Relaxed structures: amorphous Hf82Al18 oxynitride with 14% N

A learned potential made each cell by melting and quenching, and DFT then relaxed it at 0 K.

A cell of the glass, with its volume free (Al7Hf29N9O55), relaxed in r2SCAN+rVV10:
100
Lattice="10.7182 0 0 0 10.7182 0 0 0 10.7182" pbc="T T T"
O 1.944 2.248 0.047
O 6.762 8.553 0.111
Al 3.332 5.117 0.188
O 9.926 1.993 0.479
O 3.438 6.77 0.738
Al 5.068 9.058 0.746
Hf 0.519 3.559 0.76
Hf 6.248 4.169 0.764
O 5.622 0.074 0.915
Hf 3.059 0.845 0.918
N 9.184 7.489 0.891
O 3.375 9.511 1.356
O 8.615 10.63 1.459
O 1.15 8.012 1.632
Hf 7.228 7.12 1.775
O 3.602 4.5 1.871
O 1.155 10.713 1.94
N 10.681 4.988 2.059
Hf 6.939 1.128 2.164
O 5.285 8.062 2.181
Hf 10.17 0.942 2.333
O 5.779 2.814 2.327
O 6.045 5.505 2.305
Hf 10.411 6.893 2.538
O 0.616 2.532 2.567
O 3.305 1.586 2.761
O 8.531 2.169 2.878
Hf 4.27 6.384 2.908
O 7.407 8.882 3.008
Hf 2.146 9.267 2.955
Hf 4.057 3.262 3.4
O 8.477 6.608 3.371
O 2.652 7.397 3.665
Hf 0.254 4.034 3.875
O 10.083 8.602 3.934
O 3.879 9.924 3.859
N 6.686 0.613 4.125
Hf 5.794 9.319 4.201
Al 8.398 8.146 4.253
O 2.101 3.568 4.413
O 0.393 5.979 4.431
O 9.894 0.555 4.546
O 5.552 7.317 4.499
Al 8.343 1.701 4.602
N 4.068 5.101 4.732
O 1.528 10.113 4.721
O 9.603 3.068 5.133
Al 10.656 9.608 5.246
O 4.245 2.116 5.374
O 7.023 2.982 5.365
Hf 3.121 0.331 5.474
Hf 2.018 6.703 5.453
O 7.657 8.894 5.664
O 5.003 10.225 6.014
Hf 6.073 1.316 6.059
O 0.758 8.088 6.137
O 1.675 1.721 6.248
O 7.366 5.791 6.226
Hf 5.381 6.185 6.157
Hf 3.045 3.688 6.262
O 3.659 7.523 6.383
O 8.165 1.05 6.491
Hf 10.424 1.577 6.622
Hf 8.196 4.082 6.561
O 1.712 5.168 6.738
O 10.163 10.024 6.946
O 4.758 4.447 7.202
Hf 8.054 9.833 7.513
O 2.947 10.521 7.456
N 9.923 3.358 7.621
Hf 4.134 8.825 7.869
O 5.637 1.943 8.005
O 5.553 7.162 8.032
Hf 0.181 8.246 8.087
O 2.429 3.215 8.188
N 6.112 9.759 8.305
O 7.379 3.755 8.382
Hf 0.75 4.501 8.43
O 10.523 6.31 8.415
Al 5.577 3.672 8.524
O 0.171 1.317 8.622
O 2.137 8.006 8.601
Hf 2.19 1.248 8.814
N 8.523 8.127 8.773
Al 6.638 8.024 9.105
N 8.261 0.339 9.29
Hf 8.98 2.316 9.454
Hf 6.067 0.673 9.595
O 4.113 1.256 9.906
O 4.255 8.765 9.899
O 9.921 4.291 10.036
Hf 9.053 6.235 10.03
O 0.105 8.969 9.978
O 4.781 4.279 10.076
O 2.098 10.442 10.127
O 1.734 4.853 10.247
Hf 2.203 8.469 10.603
Hf 8.952 9.394 10.599
O 7.092 2.401 10.71
N 7.255 5.746 10.696

A cell of the glass, with its volume free (Al7Hf30N9O57), relaxed in r2SCAN+rVV10:
103
Lattice="10.7959 0 0 0 10.7959 0 0 0 10.7959" pbc="T T T"
O 2.283 3.385 0.131
Hf 4.945 10.201 0.132
Hf 3.663 6.893 0.253
O 8.228 4.837 0.596
O 6.775 8.807 0.629
O 9.143 7.559 0.666
O 5.391 5.781 0.837
Hf 7.32 6.598 0.772
O 2.994 10.016 0.814
O 0.083 9.338 0.854
O 7.329 2.282 1.036
Hf 2.873 1.643 1.099
O 0.164 5.289 1.111
Hf 8.858 9.653 1.117
Al 9.092 2.225 1.284
Hf 0.233 7.352 1.411
Al 1.62 4.339 1.495
O 9.669 0.642 1.712
O 2.953 5.488 1.946
O 4.453 2.792 2.02
N 5.493 10.77 1.994
O 4.012 7.947 2.254
O 1.581 2.846 2.424
Hf 4.948 4.711 2.432
Al 2.825 9.543 2.544
Hf 6.222 1.712 2.702
O 6.727 7.111 2.701
O 9.748 2.964 2.758
O 2.216 0.515 2.908
O 1.576 8.32 3.044
Hf 5.777 8.962 3.017
O 7.935 9.481 2.999
Hf 0.27 1.401 3.115
O 9.993 7.594 3.131
O 6.476 3.747 3.457
O 8.619 5.397 3.766
O 7.928 1.421 3.867
Hf 2.992 6.793 3.905
O 3.911 9.804 3.934
O 10.485 10.433 3.96
Hf 8.175 7.257 4.183
Al 0.076 8.687 4.228
Hf 8.52 3.579 4.314
O 1.524 5.547 4.266
N 4.64 5.577 4.298
O 5.254 1.693 4.527
Hf 3.48 0.837 4.842
Hf 8.555 10.414 4.801
O 0.365 2.166 5.026
N 6.38 8.712 4.994
O 3.075 2.976 5.202
Hf 5.228 3.632 5.409
N 9.271 8.521 5.353
Hf 1.347 4.085 5.527
O 3.526 7.64 5.709
O 1.003 8.594 5.727
O 10.059 4.308 5.831
O 7.455 6.405 6.036
Hf 5.44 6.833 6.026
O 1.872 0.256 6.071
N 7.383 3.605 6.092
Al 0.371 1.058 6.401
O 7.419 0.555 6.461
N 4.283 10.595 6.48
O 9.839 10.737 6.479
Hf 6.095 9.802 6.697
Hf 2.643 9.227 6.77
O 4.924 5.117 6.923
Hf 8.718 5.159 7.048
Al 6.897 2.165 7.084
N 5.089 2.468 7.24
O 2.044 4.952 7.173
Hf 10.217 8.531 7.158
O 5.605 8.059 7.63
O 10.163 6.59 7.673
O 8.14 9.213 7.839
O 10.692 1.738 7.953
O 1.476 8.157 8.109
Hf 4.08 0.971 8.302
Hf 8.981 0.332 8.415
O 2.68 2.494 8.415
Hf 4.046 4.06 8.395
O 7.684 1.931 8.649
O 2.765 10.216 8.645
Hf 1.432 6.211 8.677
O 10.571 9.86 8.828
O 8.596 4.55 8.908
O 5.727 10.454 8.891
Hf 6.824 8.598 9.307
O 0.419 4.682 9.402
O 3.329 5.735 9.392
Hf 0.824 2.562 9.575
O 7.165 6.742 9.598
O 5.534 3.828 9.668
Hf 7.378 3.369 10.047
Hf 1.393 9.54 10.036
O 8.276 10.346 10.15
O 4.688 8.309 10.163
O 4.25 1.227 10.392
N 9.799 2.764 10.544
Al 9.829 4.613 10.534
O 1.365 0.916 10.635
N 1.699 7.46 10.647

A cell of the glass, with its volume free (Al5Hf30N9O54), relaxed in r2SCAN+rVV10:
98
Lattice="10.6889 0 0 0 10.6889 0 0 0 10.6889" pbc="T T T"
O 4.554 5.722 0.203
O 5.6 8.238 0.297
Hf 7.523 9.494 0.335
O 7.062 2.455 0.387
Hf 0.877 8.2 0.411
Hf 0.565 3.247 0.492
O 2.992 8.838 0.468
O 9.086 0.023 0.598
Hf 5.316 1.395 0.724
Al 8.917 6.063 0.738
O 10.177 4.812 1.052
O 2.103 6.688 1.279
Hf 2.429 0.047 1.368
Hf 4.044 7.324 1.384
Hf 8.481 1.659 1.709
Hf 3.9 4.161 1.67
O 6.831 0.307 1.845
O 10.183 7.248 1.763
N 0.81 9.681 1.857
N 1.876 3.982 2.004
O 4.352 0.083 2.321
O 10.513 2.023 2.266
O 7.568 8.64 2.367
O 4.927 2.679 2.479
Hf 0.791 5.761 2.486
O 8.229 5.925 2.49
O 4.112 5.815 2.864
Al 8.867 7.62 3.02
O 2.149 1.1 3.106
O 7.754 3.053 3.16
O 4.315 8.297 3.175
Hf 5.988 9.507 3.291
O 8.833 0.621 3.624
Hf 0.158 10.592 3.582
Hf 1.049 2.888 3.657
Hf 4.12 1.474 3.904
O 10.538 4.529 3.865
O 9.882 8.864 3.901
Hf 8.517 4.662 4.199
O 1.556 6.784 4.238
O 5.848 0.434 4.42
O 2.933 3.152 4.471
Hf 3.579 6.911 4.575
O 9.081 6.786 4.709
Hf 7.583 1.702 4.754
O 6.34 8.33 4.938
O 1.339 9.724 5.013
O 0.461 1.687 5.17
O 5.665 2.659 5.424
Hf 0.188 8.003 5.476
O 7.09 5.391 5.571
N 8.718 3.087 5.673
O 3.542 0.898 5.775
O 4.314 5.574 5.84
Hf 7.635 7.372 6.024
O 3.23 8.141 6.134
Hf 2.488 2.635 6.414
O 8.871 8.944 6.521
O 7.26 0.565 6.577
Hf 5.683 4.365 6.589
O 0.962 3.924 6.682
Hf 10.174 2.51 6.929
Hf 2.277 10.081 6.904
O 10.472 6.617 7.006
Hf 5.425 1.353 7.085
O 0.558 8.985 7.233
Al 8.401 10.382 7.539
N 1.616 1.238 7.675
N 4.008 3.026 7.716
Al 3.435 7.477 7.755
O 4.383 10.563 7.847
O 6.682 2.737 8.039
O 7.774 6.984 8.008
O 9.513 0.944 8.218
O 2.638 5.994 8.236
O 9.651 3.909 8.405
Hf 0.608 5.299 8.372
O 5.673 5.148 8.458
O 5.028 7.708 8.498
Hf 9.793 8.062 8.498
O 2.706 8.868 8.576
O 8.179 9.453 8.999
Hf 3.82 4.583 9.248
Hf 2.683 1.877 9.348
Hf 7.955 3.34 9.474
N 1.732 3.826 9.59
Hf 6.527 6.706 9.551
Hf 4.415 9.498 9.609
N 10.677 6.718 9.746
O 0.055 9.482 9.745
Al 10.201 0.518 9.945
O 6.127 10.656 10.056
O 7.73 5.118 10.323
N 3.664 0.521 10.453
O 9.483 2.327 10.523
N 4.155 3.068 10.618
O 1.127 1.218 10.651
O 8.116 7.529 10.674

A cell of the glass, with its volume free (Al7Hf29N9O55), relaxed in r2SCAN+rVV10:
100
Lattice="10.7311 0 0 0 10.7311 0 0 0 10.7311" pbc="T T T"
O 1.59 6.169 0.452
O 8.853 1.397 0.598
O 2.81 3.309 0.57
Hf 8.899 3.437 0.58
Hf 3.529 5.465 0.613
Hf 6.858 8.945 0.673
O 1.822 9.061 0.766
O 0.375 3.214 0.99
N 5.142 10.075 1.135
O 5.189 2.091 1.329
Al 0.966 10.59 1.31
O 6.975 3.76 1.409
O 2.718 0.621 1.483
O 3.96 7.34 1.568
Hf 0.218 5.319 1.654
O 10.187 9.801 1.927
Hf 3.445 9.226 2.005
O 7.041 7.43 2.094
O 7.58 10.403 2.092
Al 9.231 0.579 2.171
Hf 1.95 2.514 2.305
O 10.247 7.027 2.39
O 0.48 1.195 2.527
N 9.228 4.477 2.498
N 4.364 4.961 2.548
Hf 5.966 0.758 2.64
Al 6.018 3.999 2.931
O 1.389 4.439 3.101
Hf 5.247 6.874 3.175
Hf 8.401 6.236 3.329
O 8.81 1.802 3.393
O 1.928 9.252 3.418
Hf 10.666 8.615 3.565
O 4.477 8.754 3.746
N 6.158 2.447 3.961
O 3.093 2.7 3.97
N 6.627 5.428 4.004
O 4.597 0.355 4.108
Hf 9.791 3.457 4.315
Hf 3.061 4.851 4.37
O 8.935 7.891 4.42
Al 7.659 1.713 4.745
O 9.938 10.18 4.736
N 3.926 6.607 4.922
O 7.214 10.711 4.854
O 9.508 5.365 4.986
Hf 2.698 8.4 5.135
Hf 4.508 2.114 5.246
N 0.893 7.624 5.232
O 6.434 7.83 5.22
O 0.562 2.427 5.278
Hf 5.523 9.645 5.422
O 4.593 4.154 5.661
N 8.612 2.706 5.883
O 1.59 4.98 5.887
Hf 5.794 5.824 5.922
Hf 8.453 9.182 5.892
Hf 0.149 0.578 6.11
O 1.899 10.349 6.078
Hf 10.549 6.419 6.4
O 5.083 0.7 6.738
O 4.015 9.023 6.678
O 3.024 2.163 6.753
Hf 1.446 3.323 6.95
O 6.802 9.496 7.124
O 9.095 7.725 7.184
O 9.519 10.378 7.295
O 7.118 4.94 7.351
O 10.165 4.543 7.532
Hf 3.12 0.204 7.647
O 5.35 6.697 7.736
Hf 8.477 3.418 7.802
O 0.692 1.521 7.868
O 8.02 1.508 8.338
O 0.563 6.673 8.403
Hf 6.512 0.258 8.463
O 2.422 9.182 8.643
Hf 4.364 8.171 8.689
O 1.594 4.091 8.855
Al 8.866 8.337 8.907
Al 0.147 5.122 9.097
O 4.677 10.237 9.112
Hf 6.595 5.886 9.184
O 2.832 1.313 9.339
Hf 9.523 0.436 9.422
O 9.904 2.759 9.437
O 10.356 9.03 9.544
O 5.676 1.869 9.624
O 3.248 6.904 9.641
O 8.172 6.923 9.626
O 7.497 3.947 9.72
N 7.824 9.834 9.704
Hf 1.383 7.969 9.817
Hf 1.22 2.439 9.989
O 5.771 7.756 10.092
O 5.134 4.805 10.284
O 0.513 0.601 10.504
O 9.941 5.14 10.569
Hf 4.228 0.893 10.722
Al 6.017 3.273 10.702

A cell of the glass, with its volume free (Al7Hf29N9O55), relaxed in r2SCAN+rVV10:
100
Lattice="10.6177 0 0 0 10.6177 0 0 0 10.6177" pbc="T T T"
Hf 9.998 7.342 0.112
O 3.275 4.789 0.178
Al 9.419 10.582 0.287
N 8.149 6.498 0.428
O 2.291 2.409 0.535
Hf 3.64 6.847 0.454
O 8.29 3.911 0.73
O 6.151 1.408 0.847
Hf 4.353 2.489 0.861
O 5.854 9.349 0.981
N 9.055 8.988 1.118
N 5.542 6.495 1.328
Al 4.203 9.889 1.256
O 9.245 1.341 1.469
O 5.969 3.825 1.5
O 0.358 3.898 1.462
Hf 0.641 1.769 1.59
Hf 7.021 7.834 1.808
O 3.207 8.486 1.798
Hf 7.593 2.409 1.921
O 10.468 6.883 1.979
Hf 9.28 5.163 2.091
O 3.147 5.918 2.445
O 0.819 10.37 2.362
O 3.963 0.409 2.623
Hf 5.031 5.087 2.756
N 3.9 3.261 3.004
Hf 10.054 8.921 2.965
O 7.75 6.174 3.069
O 8.518 3.677 3.269
O 1.4 1.997 3.42
Al 2.82 7.388 3.362
O 6.747 1.774 3.689
O 1.284 8.194 3.73
O 8.594 10.002 3.723
Hf 2.382 10.096 3.702
Hf 2.081 4.074 3.911
O 0.018 5.093 3.906
O 6.415 8.166 3.901
Hf 4.785 1.682 4.174
O 3.715 8.585 4.341
O 5.484 5.461 4.613
O 9.362 7.578 4.587
O 2.427 6.174 4.739
O 9.405 1.795 4.761
Al 0.507 1.474 4.975
Hf 7.444 6.759 5.037
O 0.789 10.355 4.972
Hf 7.83 0.496 5.099
O 3.191 0.715 5.114
Hf 9.432 3.823 5.061
Al 5.242 8.817 5.215
O 5.863 10.501 5.198
O 0.784 3.206 5.303
Hf 0.478 6.847 5.269
O 2.938 3.987 5.716
O 8.026 4.973 5.869
O 5.029 2.279 6.067
Hf 4.045 5.678 6.062
O 5.741 7.281 6.256
O 0.198 5.442 6.654
O 0.804 8.234 6.673
Al 0.606 10.053 6.734
N 9.168 10.279 6.743
O 7.643 1.984 6.785
O 0.529 1.33 6.884
O 4.458 9.261 6.883
Hf 4.038 0.58 7.024
O 8.425 7.139 7.16
Hf 1.361 3.377 7.265
O 9.711 3.422 7.255
O 3.216 6.944 7.411
O 4.852 4.548 7.458
Hf 6.041 2.86 7.734
Hf 9.25 1.471 7.838
Hf 9.022 5.289 7.838
O 2.882 2.089 7.924
Hf 8.587 8.92 8.132
N 2.037 10.084 8.073
Hf 5.108 7.871 8.211
N 5.518 1.003 8.38
O 2.325 4.669 8.492
Hf 1.864 8.062 8.491
O 7.386 4.395 8.685
N 6.717 8.811 8.906
Al 4.025 4.663 9.061
O 10.348 8.489 9.076
O 0.661 2.755 9.193
N 8.428 0.381 9.424
Hf 2.078 0.999 9.451
O 10.187 5.443 9.52
O 5.029 6.133 9.454
O 3.662 8.359 9.636
O 5.056 3.347 9.717
Hf 6.418 0.005 9.851
Hf 1.241 4.46 10.271
O 1.583 6.83 10.297
O 0.485 0.43 10.544
O 3.778 0.467 10.603
Hf 6.743 5.105 10.572

A cell of the glass, with its volume free (Al7Hf30N9O57), relaxed in r2SCAN+rVV10:
103
Lattice="10.7457 0 0 0 10.7457 0 0 0 10.7457" pbc="T T T"
O 10.221 0.439 0.046
Hf 3.513 8.223 0.032
Hf 3.339 1.039 0.161
O 9.495 5.686 0.248
Hf 3.535 4.423 0.445
Al 9.072 1.759 0.71
Hf 6.376 1.069 0.911
O 7.517 2.851 0.918
O 2.292 9.772 0.946
N 4.758 2.44 1.177
Hf 0.135 4.354 1.153
O 5.356 5.04 1.201
O 3.245 6.485 1.269
N 7.452 7.447 1.314
Hf 9.471 7.402 1.498
Hf 0.606 0.127 1.662
O 8.103 0.515 1.926
O 2.14 4.224 1.946
Hf 5.658 6.944 1.947
O 4.509 8.701 1.892
O 2.483 1.231 1.986
O 10.45 2.013 2.092
O 10.428 9.177 2.175
O 0.438 6.161 2.328
Hf 6.491 3.804 2.382
Al 2.205 6.048 2.693
O 5.721 0.66 2.821
O 9.552 4.393 2.835
Hf 3.026 9.46 2.961
Hf 4.08 1.802 3.138
O 6.92 5.534 3.178
O 9.229 7.382 3.511
O 7.786 2.591 3.635
O 1.248 10.509 3.587
N 2.193 7.835 3.68
O 4.977 3.515 3.766
Hf 7.47 0.558 3.919
Hf 9.852 2.694 3.976
Al 10.014 5.769 4.02
O 5.33 7.302 4.059
Hf 10.612 8.873 4.233
O 2.812 5.332 4.298
O 9.393 0.263 4.484
N 3.868 10.544 4.56
O 3.131 2.192 4.927
O 0.1 4.32 4.906
O 6.834 9.632 4.937
Hf 6.83 6.186 5.081
O 0.247 6.928 5.111
Al 1.999 0.538 5.151
O 0.571 1.732 5.311
Hf 4.95 8.786 5.385
Hf 3.932 4.081 5.512
O 8.746 5.85 5.534
Hf 2.249 6.903 5.535
O 6.395 1.705 5.656
O 8.942 2.742 5.914
O 9.315 8.829 5.923
O 0.975 9.821 5.875
N 6.02 4.605 6.16
Al 7.249 3.163 6.318
Hf 4.663 1.046 6.42
O 3.235 8.431 6.427
Hf 10.163 0.359 6.532
N 6.156 7.397 6.689
Hf 10.604 3.64 6.793
O 3.521 5.734 6.768
Hf 9.843 6.928 6.947
Hf 7.509 9.149 6.924
O 2.681 0.499 6.95
O 5.442 9.973 7.018
O 3.986 2.821 7.194
O 1.12 7.228 7.346
O 1.717 4.038 7.502
N 8.364 0.221 7.558
O 0.2 1.883 7.816
Hf 5.453 5.814 7.889
N 9.991 5.152 8.03
Hf 2.022 9.282 7.965
O 7.64 3.083 8.116
Hf 2.223 2.13 8.192
O 8.669 7.964 8.189
O 0.074 9.914 8.239
O 5.559 1.127 8.447
Al 7.313 1.41 8.487
Hf 1.956 5.786 8.696
O 3.843 9.184 8.95
Al 5.317 10.125 8.904
N 7.039 5.691 9.138
O 6.898 9.358 9.105
O 3.862 5.426 9.336
O 2.216 0.422 9.366
Hf 9.218 10.075 9.42
Hf 8.676 4.516 9.45
O 1.967 7.71 9.555
O 2.923 2.794 9.985
Hf 7.324 7.54 10.012
O 7.866 0.942 10.109
O 1.43 4.955 10.377
O 5.341 7.5 10.489
O 9.24 8.484 10.544
O 9.828 3.15 10.561
O 5.008 10.645 10.674
